Relaxed surfaces of Sr3Ir8Si8KNa (Cmmm)

Miller indices refer to the conventional cell with roughly a = 5.8 Å, b = 47.0 Å, c = 5.8 Å. A slab's termination, or an adsorbate's site, needn't be the most stable one. Unless it was free, the lattice is the bulk crystal's, which may come from another functional.

A (010) slab (16 Ir, 2 K, 2 Na, 16 Si and 6 Sr atoms), relaxed in r2SCAN+rVV10:
42
Lattice="5.8209 0 0 0 5.8212 0 0 0 36.6987" pbc="T T F"
K 0 0 7.626
Na 2.91 2.911 8.261
Si 2.91 0 9.36
Si 0 2.911 9.36
Ir 1.454 1.454 10.57
Ir 4.367 1.454 10.57
Ir 1.454 4.367 10.57
Ir 4.367 4.367 10.57
Si 0 0 11.768
Si 2.91 2.911 11.77
Sr 2.91 0 13.161
Sr 0 2.911 13.161
Si 0 0 14.538
Si 2.91 2.911 14.537
Ir 1.455 1.455 15.749
Ir 4.366 1.455 15.749
Ir 1.455 4.366 15.749
Ir 4.366 4.366 15.749
Si 2.91 0 16.979
Si 0 2.911 16.98
Sr 0 0 18.349
Sr 2.91 2.911 18.349
Si 2.91 0 19.719
Si 0 2.911 19.719
Ir 1.455 1.455 20.949
Ir 4.366 1.455 20.949
Ir 1.455 4.366 20.949
Ir 4.366 4.366 20.949
Si 0 0 22.161
Si 2.91 2.911 22.162
Sr 2.91 0 23.537
Sr 0 2.911 23.538
Si 0 0 24.93
Si 2.91 2.911 24.928
Ir 1.454 1.454 26.129
Ir 4.367 1.454 26.129
Ir 1.454 4.367 26.129
Ir 4.367 4.367 26.129
Si 2.91 0 27.338
Si 0 2.911 27.339
Na 2.91 2.911 28.438
K 0 0 29.072

A (111) slab (48 Ir, 6 K, 6 Na, 48 Si and 18 Sr atoms), relaxed in r2SCAN+rVV10:
126
Lattice="8.2322 0 0 -2.0581 23.1773 0 0 0 27.6164" pbc="T T F"
Si 2.06 2.054 7.298
Si 6.174 1.453 7.617
Sr 6.178 4.788 7.689
Sr 2.063 5.136 7.722
Si 6.167 7.88 7.832
K 2.019 13.288 7.819
Ir -0.017 2.372 8.016
Ir 4.136 2.376 8.016
Na 6.181 13.625 8.22
Si 2.04 8.469 8.312
Ir 0.015 7.438 8.483
Ir 4.085 7.449 8.49
Si 2.056 16.517 8.983
Si 6.172 16.512 8.984
Ir -0.001 15.443 9.185
Ir 4.112 15.445 9.176
Si 2.058 19.147 9.21
Si 6.172 19.152 9.208
Sr 2.039 22.636 9.255
Sr 6.194 22.635 9.253
Ir -0.001 20.143 9.633
Ir 4.115 20.151 9.631
Ir 6.175 2.238 9.938
Ir 2.059 2.268 9.942
Si 0 3.445 10.085
Si 4.118 3.447 10.086
Si 0.006 6.009 10.316
Si 4.111 6.013 10.32
K 4.168 10.105 10.316
Ir 2.059 7.214 10.41
Ir 6.173 7.164 10.387
Na 0.053 9.601 10.461
Si 0.006 13.874 10.9
Si 4.106 13.881 10.892
Ir 2.057 15.037 11.068
Ir 6.171 15.016 11.076
Sr -0.003 17.592 11.264
Sr 4.116 17.601 11.262
Ir 2.058 20.143 11.566
Ir 6.173 20.144 11.566
Si 0 21.324 11.641
Si 4.115 21.326 11.64
Si 2.06 0.757 11.791
Si 6.175 0.771 11.82
Ir 0.01 1.963 11.953
Ir 4.109 1.964 11.952
Sr 2.06 4.537 12.243
Sr 6.176 4.539 12.239
Ir 0 7.103 12.447
Ir 4.125 7.107 12.449
Si 2.068 8.301 12.527
Si 6.178 8.285 12.478
K 6.162 11.99 12.825
Na 2.065 12.462 12.847
Ir -0.002 14.78 13.121
Ir 4.114 14.793 13.115
Si 2.052 15.97 13.232
Si 6.176 15.967 13.231
Si 2.06 18.756 13.497
Si 6.171 18.757 13.498
Ir -0.001 19.933 13.607
Ir 4.115 19.943 13.615
Sr 2.058 22.446 13.808
Sr 6.174 22.446 13.808
Ir 2.059 1.772 14.001
Ir 6.176 1.783 14.009
Si 0.004 2.959 14.118
Si 4.115 2.959 14.119
Si -0.001 5.749 14.386
Si 4.123 5.745 14.384
Ir 2.061 6.922 14.501
Ir 6.177 6.935 14.495
Na 4.11 9.254 14.769
K 0.013 9.726 14.792
Si -0.004 13.43 15.138
Si 4.107 13.415 15.089
Ir 2.05 14.608 15.168
Ir 6.174 14.612 15.17
Sr -0.002 17.177 15.377
Sr 4.115 17.178 15.373
Ir 2.066 19.751 15.664
Ir 6.165 19.753 15.664
Si 0 20.944 15.796
Si 4.115 20.958 15.825
Si 2.06 0.389 15.976
Si 6.175 0.391 15.975
Ir 0.002 1.571 16.051
Ir 4.117 1.572 16.051
Sr 2.058 4.115 16.354
Sr 6.178 4.123 16.353
Ir 0.004 6.7 16.54
Ir 4.118 6.678 16.548
Si 2.069 7.834 16.724
Si 6.169 7.842 16.716
Na 6.122 12.114 17.155
Ir 4.116 14.502 17.206
Ir 0.002 14.552 17.229
K 2.007 11.61 17.3
Si 2.064 15.702 17.296
Si 6.169 15.706 17.301
Si 2.057 18.268 17.53
Si 6.174 18.271 17.531
Ir 4.115 19.447 17.674
Ir 0 19.478 17.678
Ir 2.06 1.564 17.985
Ir 6.176 1.572 17.983
Si 0.003 2.563 18.409
Si 4.117 2.568 18.406
Ir 2.063 6.271 18.441
Ir 6.175 6.272 18.431
Sr 2.078 22.257 18.362
Sr 6.155 22.257 18.363
Si 0.003 5.203 18.632
Si 4.119 5.198 18.634
Ir 2.09 14.266 19.126
Ir 6.16 14.277 19.133
Si 4.135 13.246 19.305
Na -0.006 8.091 19.396
Ir 2.039 19.339 19.6
Ir 6.192 19.344 19.6
K 4.156 8.428 19.797
Si 0.008 13.835 19.784
Sr 4.112 16.58 19.894
Sr -0.004 16.927 19.927
Si 0 20.262 20
Si 4.115 19.661 20.318

A (150) slab (48 Ir, 6 K, 6 Na, 48 Si and 18 Sr atoms), relaxed in r2SCAN+rVV10 with the first 44 atoms held:
126
Lattice="5.8209 0 0 0 27.2899 0 0 0 29.9603" pbc="T T F"
Si 0 0.64 12.332
Si 2.91 16.422 12.704
Si 2.91 10.473 13.014
K 0 21.358 13.034
Si 2.91 4.537 13.316
Ir 1.461 18.216 13.295
Ir 4.36 18.216 13.295
Sr 0 15.252 13.442
Ir 1.454 12.288 13.59
Ir 4.366 12.288 13.59
Si 2.91 25.882 13.623
Sr 0 9.313 13.746
Ir 1.454 6.338 13.901
Ir 4.366 6.338 13.901
Si 2.91 20.034 13.869
Sr 0 3.374 14.049
Ir 1.461 0.409 14.197
Ir 4.36 0.409 14.197
Si 2.91 14.089 14.175
Si 2.91 8.152 14.477
K 0 24.557 14.458
Si 2.91 2.203 14.787
Si 0 17.986 15.16
Si 0 12.023 15.478
Na 2.91 22.546 15.725
Si 0 6.086 15.78
Ir 1.461 19.768 15.756
Ir 4.36 19.768 15.756
Sr 2.91 16.804 15.904
Si 0 0.173 16.067
Ir 1.454 13.84 16.053
Ir 4.366 13.84 16.053
Sr 2.91 10.865 16.208
Si 0 21.557 16.349
Ir 1.454 7.89 16.363
Ir 4.366 7.89 16.363
Sr 2.91 4.926 16.511
Si 0 15.643 16.636
Ir 1.461 1.962 16.66
Ir 4.36 1.962 16.66
Na 2.91 26.474 16.69
Si 0 9.707 16.938
Si 0 3.744 17.256
Si 2.91 19.527 17.629
K 0 17.357 7.34
Si 2.91 13.085 7.91
Sr 0 11.818 8.128
Si 2.91 7.319 8.157
Si 2.91 1.369 8.526
Sr 0 5.965 8.479
Sr 0 0.068 8.589
Ir 1.467 14.763 8.551
Ir 4.354 14.763 8.551
K 0 21.564 8.718
Si 2.91 23.06 8.667
Ir 1.451 8.977 8.822
Ir 4.37 8.977 8.822
Si 2.91 16.568 8.939
Ir 1.458 3.051 9.148
Ir 4.363 3.051 9.148
Si 2.91 10.814 9.211
Ir 1.424 24.648 9.371
Ir 4.397 24.648 9.371
Si 2.91 4.892 9.535
Si 2.91 26.413 9.809
Si 0 14.712 10.331
Si 0 8.841 10.619
Na 2.91 19.35 10.706
Ir 1.452 16.587 10.828
Ir 4.369 16.587 10.828
Si 0 2.9 10.931
Sr 2.91 13.623 11.024
Ir 1.452 10.706 11.128
Ir 4.369 10.706 11.128
Si 0 24.36 11.174
Sr 2.91 7.711 11.295
Ir 1.447 4.771 11.441
Ir 4.373 4.771 11.441
Si 0 18.381 11.403
Sr 2.91 1.812 11.62
Si 0 12.504 11.703
Na 2.91 23.39 11.705
Ir 1.467 26.195 11.737
Ir 4.354 26.195 11.737
Si 0 6.576 12.012
Si 2.91 13.6 17.94
K 0 24.482 18.12
Si 2.91 7.674 18.249
Ir 1.452 21.272 18.221
Ir 4.369 21.272 18.221
Sr 0 18.365 18.334
Si 2.91 1.816 18.545
Ir 1.461 15.403 18.512
Ir 4.36 15.403 18.512
Sr 0 12.464 18.657
Ir 1.459 9.473 18.823
Ir 4.362 9.473 18.823
Si 2.91 23.098 18.84
Sr 0 6.552 18.932
Si 2.91 17.267 19.024
Ir 1.453 3.592 19.132
Ir 4.368 3.592 19.132
Si 2.91 11.338 19.332
Si 2.91 5.473 19.626
K 0 0.411 19.783
Si 0 21.039 20.135
Si 0 15.274 20.421
Ir 1.444 22.809 20.619
Ir 4.376 22.809 20.619
Si 0 9.367 20.738
Ir 1.454 17.114 20.807
Ir 4.367 17.114 20.807
Si 0 3.627 21.042
Ir 1.46 11.204 21.129
Ir 4.361 11.204 21.129
Sr 2.91 20.108 21.3
Ir 1.453 5.417 21.414
Ir 4.368 5.417 21.414
Si 0 18.796 21.427
Si 0 24.377 21.45
Sr 2.91 14.208 21.478
Sr 2.91 8.364 21.835
Si 0 12.863 21.796
Na 2.91 2.845 21.853
Si 0 7.095 22.039
Na 2.91 24.229 22.679

A (131) slab (48 Ir, 6 K, 6 Na, 48 Si and 18 Sr atoms), relaxed in r2SCAN+rVV10 with the first 54 atoms held:
126
Lattice="8.2322 0 0 2.0578 23.8971 0 0 0 28.8125" pbc="T T F"
Sr 2.058 2.351 12.093
Sr 6.175 2.351 12.093
Ir 4.117 18.196 12.07
Ir 8.232 18.196 12.071
Si 4.116 11.477 12.404
Si 8.233 11.51 12.413
Ir 2.063 12.667 12.718
Ir 6.17 12.666 12.725
Sr 2.058 20.707 12.742
Sr 6.174 20.707 12.742
Ir 8.228 4.849 12.765
Ir 4.121 4.851 12.758
Si 2.058 6.006 13.071
Si 6.175 6.039 13.08
Sr 4.116 15.165 13.39
Sr 8.233 15.165 13.39
Ir 4.117 23.218 13.413
Ir 8.232 23.218 13.414
Si 4.117 0.494 13.727
Si 8.233 0.492 13.726
K 2.058 9.433 13.987
Na 6.175 9.849 14.099
Ir 2.058 17.664 14.059
Ir 6.175 17.664 14.058
Si 4.117 3.169 14.442
Si 8.233 3.156 14.439
Si 4.116 18.85 14.376
Si 8.233 18.853 14.376
Ir 6.178 4.319 14.746
Ir 4.12 12.136 14.706
Ir 8.229 12.134 14.714
Ir 2.055 4.317 14.754
Si 2.058 13.284 15.017
Si 6.175 13.297 15.021
Si 4.116 21.5 15.084
Si 8.233 21.498 15.084
Na 8.233 6.604 15.361
Ir 2.058 22.686 15.402
Ir 6.175 22.686 15.401
K 4.117 7.02 15.472
Si 2.058 15.959 15.733
Si 6.175 15.961 15.733
Ir 4.116 17.132 16.047
Ir 8.233 17.132 16.046
Sr 2.059 1.288 16.07
Sr 6.175 1.288 16.07
Si 4.117 10.447 16.389
Si 8.233 10.414 16.38
Ir 4.112 3.786 16.741
Ir 8.237 3.787 16.735
Ir 2.054 11.602 16.701
Ir 6.179 11.604 16.695
Sr 2.058 19.643 16.718
Sr 6.175 19.643 16.718
Si 2.062 19.237 7.495
Si 6.17 18.834 7.602
Si 4.124 13.558 8.107
Ir 4.125 19.458 8.246
Ir 8.228 19.4 8.254
Si 8.249 12.947 8.357
Sr 6.178 22.04 8.438
Sr 2.06 22.188 8.459
Ir 6.191 13.74 8.901
Ir 2.058 13.757 8.892
Sr 8.235 16.313 8.964
Sr 4.096 16.46 9.099
Ir 2.06 0.448 9.649
Ir 6.174 0.45 9.643
Si 4.117 1.551 9.634
K 6.012 10.714 9.629
Si 8.233 1.557 9.656
Na 2.065 11.147 10.054
Ir 6.175 18.845 10.1
Ir 2.058 18.866 10.126
Si 4.123 4.184 10.337
Si 8.228 4.169 10.352
Si 4.118 19.997 10.495
Si 8.23 19.99 10.493
K 8.266 7.616 10.565
Ir 4.12 13.321 10.802
Ir 8.234 13.3 10.773
Ir 2.06 5.133 10.884
Ir 6.175 5.151 10.891
Na 4.105 7.325 11.016
Si 2.058 14.444 11.099
Si 6.18 14.435 11.106
Si 4.117 22.53 11.125
Si 8.232 22.535 11.123
Ir 2.058 23.695 11.457
Ir 6.174 23.696 11.451
Si 2.054 17.051 11.717
Si 6.178 17.051 11.722
Si 6.18 4.866 17.127
Si 2.055 4.863 17.155
Ir 4.116 22.196 17.349
Ir 8.232 22.2 17.356
Si 2.059 23.356 17.688
Si 6.173 23.353 17.687
Sr 4.147 14.224 17.785
Sr 8.196 14.223 17.797
Ir 2.059 16.807 17.92
Ir 6.174 16.813 17.918
Si 4.12 1.947 18.321
Si 8.224 1.952 18.315
K 6.201 8.396 18.258
Na 2.071 9.064 18.517
Si 4.114 17.748 18.479
Si 8.235 17.748 18.475
Ir 4.092 11.207 18.578
Ir 8.259 11.192 18.57
Ir 2.052 3.03 18.689
Ir 6.175 3.069 18.715
Si 2.055 12.14 19.087
Si 4.116 20.435 19.16
Si 8.233 20.453 19.186
Ir 2.058 21.528 19.155
Ir 6.175 21.526 19.155
Si 6.178 11.359 19.331
Na 4.1 5.127 19.547
K 8.386 5.549 20.035
Sr 4.119 23.582 20.39
Sr 8.233 23.798 20.402
Ir 4.121 2.457 20.569
Ir 8.209 2.465 20.565
Si 6.158 3.179 21.18
Si 2.05 2.597 21.335

A (131) slab (80 Ir, 10 K, 10 Na, 80 Si and 30 Sr atoms), relaxed in r2SCAN+rVV10 with the first 54 atoms held:
210
Lattice="8.2322 0 0 2.0578 23.8971 0 0 0 36.7652" pbc="T T F"
Ir 4.116 17.132 16.047
Ir 8.233 17.132 16.046
Sr 2.059 1.288 16.07
Sr 6.175 1.288 16.07
Si 4.117 10.447 16.389
Si 8.233 10.414 16.38
Ir 4.112 3.786 16.741
Ir 8.237 3.787 16.735
Ir 2.054 11.602 16.701
Ir 6.179 11.604 16.695
Sr 2.058 19.643 16.718
Sr 6.175 19.643 16.718
Si 6.175 4.943 17.047
Si 2.059 4.976 17.056
Sr 4.117 14.102 17.366
Sr 8.233 14.101 17.366
Ir 4.116 22.154 17.39
Ir 8.233 22.154 17.389
Si 2.058 23.328 17.704
Si 6.175 23.325 17.703
K 6.175 8.369 17.964
Ir 2.059 16.601 18.034
Ir 6.174 16.6 18.035
Na 2.059 8.785 18.075
Si 4.117 2.093 18.415
Si 8.233 2.105 18.419
Si 4.117 17.789 18.353
Si 8.233 17.787 18.352
Ir 2.062 3.256 18.722
Ir 6.171 3.254 18.731
Ir 4.113 11.07 18.691
Ir 8.236 11.072 18.682
Si 2.059 12.233 18.997
Si 6.175 12.221 18.994
Si 4.117 20.434 19.06
Si 8.233 20.437 19.061
Na 4.117 5.541 19.338
K 8.233 5.957 19.449
Ir 2.059 21.623 19.377
Ir 6.174 21.622 19.378
Si 2.059 14.898 19.71
Si 6.175 14.895 19.709
Sr 2.059 0.224 20.046
Sr 6.175 0.225 20.046
Ir 4.117 16.069 20.023
Ir 8.232 16.069 20.023
Si 4.117 9.35 20.356
Si 8.233 9.383 20.365
Ir 4.121 2.724 20.711
Ir 8.229 2.722 20.718
Ir 2.063 10.54 20.671
Ir 6.17 10.539 20.678
Sr 2.059 18.58 20.694
Sr 6.175 18.58 20.694
Si 2.064 19.231 7.519
Si 6.169 18.921 7.599
Si 4.122 13.662 8.069
Si 8.249 13.036 8.323
Ir 8.23 19.448 8.263
Ir 4.125 19.513 8.257
Sr 6.18 22.074 8.418
Sr 2.061 22.181 8.442
Ir 2.056 13.849 8.863
Ir 6.189 13.834 8.868
Sr 8.236 16.39 8.912
Sr 4.1 16.541 9.072
Ir 2.062 0.382 9.644
Ir 6.175 0.38 9.641
Si 4.119 1.468 9.573
Si 8.233 1.475 9.605
K 6.02 10.797 9.617
Na 2.059 11.227 10.019
Ir 2.058 18.905 10.132
Ir 6.176 18.894 10.111
K 8.28 7.368 10.167
Si 8.233 4.024 10.275
Si 4.124 4.062 10.252
Si 4.116 20.029 10.514
Si 8.234 20.025 10.51
Ir 8.231 13.424 10.736
Ir 2.062 4.979 10.794
Ir 6.179 4.995 10.796
Na 4.106 7.141 10.797
Ir 4.12 13.456 10.761
Si 2.053 14.567 11.069
Si 6.181 14.566 11.07
Si 4.116 22.509 11.166
Si 8.234 22.507 11.162
Ir 2.059 23.66 11.48
Ir 6.176 23.658 11.473
Si 2.055 17.08 11.701
Si 6.178 17.087 11.708
Sr 2.07 2.271 12.022
Sr 6.167 2.274 12.022
Ir 4.113 18.221 12.075
Ir 8.237 18.218 12.067
Si 4.114 11.679 12.325
Si 8.222 11.68 12.346
Ir 4.124 4.741 12.734
Ir 8.233 4.72 12.72
Ir 2.061 12.798 12.718
Ir 6.164 12.799 12.715
Sr 2.059 20.706 12.789
Sr 6.175 20.703 12.786
Si 2.049 5.865 12.942
Si 6.193 5.887 12.943
Sr 4.115 15.224 13.387
Sr 8.232 15.223 13.393
Ir 4.119 23.214 13.461
Ir 8.232 23.212 13.458
Si 4.118 0.48 13.743
Si 8.233 0.48 13.744
K 2.002 9.443 13.751
Na 6.21 9.918 13.935
Ir 2.06 17.665 14.062
Ir 6.173 17.668 14.062
Si 8.235 3.117 14.447
Si 4.116 18.837 14.375
Si 8.234 18.831 14.367
Si 4.118 3.129 14.452
Ir 2.059 4.282 14.747
Ir 6.178 4.282 14.741
Ir 4.116 12.152 14.691
Ir 8.23 12.162 14.705
Si 2.062 13.303 15.034
Si 6.169 13.311 15.031
Si 4.117 21.498 15.101
Si 8.233 21.5 15.101
Na 8.233 6.567 15.245
K 4.118 7.01 15.339
Ir 2.059 22.68 15.424
Ir 6.174 22.68 15.422
Si 2.059 15.959 15.737
Si 6.174 15.961 15.737
Si 2.06 3.863 21.048
Si 6.173 3.888 21.058
Sr 4.116 13.032 21.335
Sr 8.234 13.033 21.336
Ir 4.117 21.073 21.352
Ir 8.232 21.073 21.353
Si 2.059 22.245 21.666
Si 6.174 22.245 21.665
K 2.062 7.325 22.008
Ir 2.059 15.514 21.998
Ir 6.174 15.523 21.996
Na 6.175 7.755 22.141
Si 4.114 16.691 22.332
Si 8.235 16.686 22.333
Si 4.113 1.032 22.394
Si 8.235 1.025 22.397
Ir 2.057 2.168 22.743
Ir 6.175 2.164 22.732
Ir 4.131 10.083 22.653
Ir 8.221 10.084 22.659
Si 2.061 11.213 22.987
Si 6.175 11.243 23.003
Si 4.115 19.344 23.024
Si 8.233 19.351 23.034
Ir 2.058 20.521 23.309
Ir 6.175 20.52 23.308
Na 8.225 4.397 23.423
K 4.097 4.828 23.576
Si 2.06 13.775 23.668
Si 6.173 13.794 23.662
Ir 4.112 14.946 23.943
Ir 8.237 14.941 23.946
Sr 4.117 22.998 23.985
Sr 8.231 22.999 23.98
Si 4.128 8.411 24.328
Si 8.232 8.396 24.326
Ir 4.111 1.533 24.713
Ir 8.239 1.536 24.716
Ir 2.061 9.557 24.653
Ir 6.181 9.565 24.651
Sr 2.05 17.459 24.756
Sr 6.182 17.463 24.754
Si 2.056 2.631 25.148
Si 6.181 2.648 25.118
Ir 4.116 20.024 25.287
Ir 8.232 20.037 25.301
Si 2.061 21.167 25.615
Si 6.17 21.166 25.614
Sr 4.159 12.127 25.802
Sr 8.19 12.118 25.797
Ir 2.059 14.632 25.845
Ir 6.174 14.647 25.841
K 6.225 6.291 26.185
Si 2.048 23.603 26.279
Si 6.18 23.6 26.282
Si 4.114 15.545 26.417
Si 8.236 15.527 26.426
Na 2.079 6.996 26.542
Ir 4.099 9.112 26.532
Ir 8.262 9.096 26.532
Ir 2.052 0.79 26.657
Ir 6.175 0.832 26.675
Si 2.061 10.033 27.053
Si 4.116 18.272 27.143
Ir 2.059 19.357 27.102
Ir 6.173 19.357 27.101
Si 8.233 18.308 27.19
Si 6.181 9.217 27.303
Na 4.109 2.906 27.515
K 8.39 3.331 27.993
Sr 4.118 21.362 28.356
Sr 8.233 21.578 28.375
Ir 4.124 0.224 28.53
Ir 8.204 0.234 28.527
Si 6.156 1.021 29.119
Si 2.049 0.362 29.302

A (151) slab (48 Ir, 6 K, 6 Na, 48 Si and 18 Sr atoms), relaxed in r2SCAN+rVV10 with the first 46 atoms held:
126
Lattice="8.2322 0 0 -2.0585 25.2753 0 0 0 26.6508" pbc="T T F"
Si 2.059 0.651 11.338
Si 6.175 0.683 11.352
Si 4.117 6.159 11.54
Si 0.001 6.19 11.553
Si 2.059 11.74 11.774
Si 6.175 11.737 11.773
Ir 2.063 7.285 12.038
Ir 6.17 7.282 12.044
Si 0.001 17.311 12.004
Si 4.117 17.309 12.003
Si 2.058 22.909 12.246
Si 6.175 22.897 12.241
Ir 0 12.846 12.268
Ir 4.117 12.847 12.267
Ir 2.059 18.433 12.503
Ir 6.174 18.432 12.504
Ir -0.003 23.994 12.734
Ir 4.12 23.997 12.726
K 2.059 3.891 12.782
Na 6.175 4.284 12.957
Sr 0.001 9.646 13.094
Sr 4.117 9.646 13.094
Sr 2.059 15.221 13.325
Sr 6.175 15.221 13.325
Sr 0.001 20.795 13.557
Sr 4.117 20.795 13.557
Na 0.001 0.882 13.694
K 4.117 1.275 13.869
Ir -0.003 6.444 13.925
Ir 4.12 6.448 13.916
Ir 2.058 12.008 14.148
Ir 6.175 12.009 14.146
Si 2.059 7.533 14.405
Si 6.175 7.544 14.41
Ir 0 17.595 14.384
Ir 4.117 17.595 14.383
Si 0.001 13.132 14.648
Si 4.117 13.13 14.647
Ir 2.054 23.156 14.613
Ir 6.179 23.159 14.607
Si 2.059 18.702 14.877
Si 6.175 18.704 14.878
Si 0.001 24.282 15.111
Si 4.117 24.251 15.097
Si 0.001 4.483 15.299
Si 4.117 4.515 15.313
Si 4.128 8.816 7.606
Si 0.02 8.17 7.778
Si 2.065 13.929 7.947
Si 6.166 14.306 7.865
Si 4.11 19.91 8.087
Si -0.008 19.411 8.211
Si 4.128 0.412 8.273
Ir 2.063 8.906 8.421
Ir 6.193 8.887 8.43
Si 6.165 24.824 8.387
K 5.97 5.782 8.599
Ir -0.003 14.42 8.654
Ir 4.109 14.499 8.655
Sr -0.017 11.36 8.888
Ir 2.052 20.021 8.899
Ir 6.171 20.054 8.886
Ir 2.051 0.31 9.061
Ir 6.203 0.391 9.069
Sr 4.142 11.481 9.092
Na 2.066 6.177 9.173
Sr 2.076 16.953 9.165
K 0.076 2.812 9.254
Sr 6.156 17.027 9.31
Sr 0.047 22.528 9.373
Sr 4.074 22.623 9.532
Na 4.174 2.612 10.137
Ir 0 8.194 10.215
Ir 4.125 8.205 10.24
Ir 2.058 13.747 10.427
Ir 6.175 13.751 10.461
Si 2.059 9.268 10.707
Si 6.179 9.262 10.722
Ir 0.002 19.334 10.676
Ir 4.116 19.343 10.715
Ir 6.172 24.831 10.84
Ir 2.066 24.855 10.896
Si 0.001 14.821 10.953
Si 4.118 14.831 10.963
Si 2.057 20.423 11.198
Si 6.177 20.425 11.183
Si 2.06 10.018 15.453
Si 6.172 10.017 15.468
Si -0.001 15.611 15.688
Si 4.117 15.62 15.698
Ir 2.051 5.586 15.755
Ir 6.177 5.61 15.81
Ir 0.001 11.099 15.936
Si 2.058 21.173 15.944
Si 6.17 21.179 15.929
Ir 4.116 11.107 15.975
Ir 2.059 16.694 16.224
Ir 6.175 16.69 16.19
Ir -0.007 22.237 16.411
Ir 4.117 22.247 16.436
Na 2.002 2.554 16.514
Sr 0.043 7.818 17.119
Sr 4.07 7.913 17.278
Sr 6.193 13.415 17.341
K 6.1 2.354 17.397
Sr 2.041 13.488 17.486
Na 2.051 24.265 17.478
Ir -0.027 4.775 17.582
Ir 4.125 4.856 17.59
Sr -0.024 18.96 17.559
Ir 2.066 10.42 17.752
Ir 6.179 10.388 17.764
Sr 4.135 19.082 17.763
Ir 0.008 15.942 17.996
Ir 4.12 16.021 17.997
K -1.853 24.66 18.052
Ir 2.054 21.536 18.23
Ir 6.157 21.554 18.221
Si 6.185 5.618 18.264
Si 2.047 4.754 18.377
Si 4.125 11.03 18.44
Si 0.007 10.531 18.564
Si 2.052 16.513 18.704
Si 6.184 16.135 18.785
Si 4.097 22.271 18.873
Si -0.01 21.625 19.044

A (061) slab (48 Ir, 6 K, 6 Na, 48 Si and 18 Sr atoms), relaxed in r2SCAN+rVV10 with the first 60 atoms held:
126
Lattice="5.8212 0 0 2.9106 28.9465 0 0 0 30.5497" pbc="T T F"
Ir 1.455 12.584 12.242
Ir 4.366 12.584 12.242
K 5.821 24.882 12.422
Si 5.821 0.881 12.514
Sr 5.821 15.524 12.643
Si 2.911 20.325 12.624
Si 2.911 10.726 12.663
Ir 4.367 27.994 12.945
Ir 7.276 27.994 12.945
Ir 4.365 18.468 13.038
Ir 7.277 18.468 13.038
Sr 2.911 1.985 13.349
Si 5.821 6.785 13.33
Na 5.821 21.23 13.309
Si 2.911 26.158 13.388
Si 2.911 16.638 13.485
Ir 1.455 4.926 13.748
Ir 4.366 4.926 13.748
Si 5.821 12.672 14.134
Si 5.821 3.081 14.178
Sr 2.911 7.877 14.156
Ir 1.455 10.827 14.564
Ir 4.366 10.827 14.564
Si 5.821 28.062 14.827
Si 5.821 18.542 14.925
Si 5.821 8.969 14.982
Sr 2.911 13.769 14.964
Na 2.911 23.47 15.003
Ir 4.367 26.232 15.275
Ir 7.276 26.232 15.275
Ir 4.365 16.706 15.368
Ir 7.277 16.706 15.368
Si 2.911 5.027 15.65
Sr 5.821 0.229 15.67
Si 5.821 24.375 15.688
Si 5.821 14.872 15.798
K 2.911 19.818 15.89
Ir 1.455 3.17 16.071
Ir 4.366 3.17 16.071
Si 2.911 1.323 16.498
Sr 5.821 6.121 16.477
Si 2.911 10.919 16.457
Ir 1.455 9.072 16.884
Ir 4.366 9.072 16.884
K 5.821 21.371 17.065
Si 2.911 26.316 17.156
Si 2.911 7.215 17.305
Sr 5.821 12.013 17.285
Si 2.911 16.813 17.267
Ir 4.367 24.482 17.587
Ir 7.276 24.482 17.587
Ir 4.365 14.957 17.68
Ir 7.277 14.957 17.68
Si 5.821 3.273 17.973
Na 5.821 17.719 17.952
Si 2.911 22.647 18.03
Sr 5.821 27.42 17.991
Si 2.911 13.127 18.127
Ir 1.455 1.415 18.391
Ir 4.366 1.415 18.391
K 2.911 0.155 7.343
Si 5.821 4.606 8.015
Sr 2.911 5.859 8.343
K 2.911 21.895 8.396
Ir 1.451 2.884 8.505
Ir 4.37 2.884 8.505
Si 5.821 1.063 8.744
Si 5.821 10.334 8.752
Sr 2.911 11.649 9.199
Ir 1.459 8.625 9.275
Ir 4.362 8.625 9.275
Si 5.821 6.762 9.509
Si 5.821 16.237 9.621
Sr 2.911 17.515 9.962
Ir 4.371 14.501 10.099
Ir 7.272 14.501 10.099
Si 5.821 21.885 10.249
Si 2.911 2.804 10.289
Si 5.821 12.631 10.327
Na 2.911 27.154 10.347
Ir 1.457 0.892 10.631
Ir 4.364 0.892 10.631
Ir 4.363 20.222 10.815
Ir 7.28 20.222 10.815
Sr 5.821 3.817 11.073
Si 2.911 8.607 11.077
Si 5.821 18.411 11.105
Si 5.821 28.016 11.051
Ir 1.457 6.71 11.43
Ir 4.364 6.71 11.43
Sr 5.821 9.675 11.847
Si 2.911 4.872 11.85
Si 2.911 14.484 11.889
Si 2.911 28.462 18.745
Sr 2.911 4.325 18.788
Si 5.821 9.131 18.783
Ir 1.453 7.292 19.204
Ir 4.368 7.292 19.204
Si 5.821 24.539 19.515
Si 5.821 5.394 19.555
Sr 2.911 10.193 19.56
Si 5.821 14.945 19.568
Ir 4.385 22.718 19.815
Ir 7.258 22.718 19.815
Ir 1.458 13.129 20.007
Ir 4.363 13.129 20.007
Si 2.911 1.361 20.305
Si 5.821 11.213 20.344
Si 5.821 21.031 20.392
Ir 4.37 28.439 20.533
Ir 7.273 28.439 20.533
K 2.911 16.338 20.645
Sr 2.911 25.4 20.699
Si 5.821 26.703 21.01
Si 2.911 7.242 21.122
Sr 5.821 2.351 21.437
Ir 1.451 5.379 21.358
Ir 4.371 5.379 21.358
Na 2.911 21.21 21.766
Si 2.911 3.672 21.886
Si 2.911 12.953 21.907
Ir 1.459 11.131 22.129
Ir 4.362 11.131 22.129
Sr 5.821 8.153 22.295
Si 2.911 9.405 22.61
Na 5.821 13.657 22.762
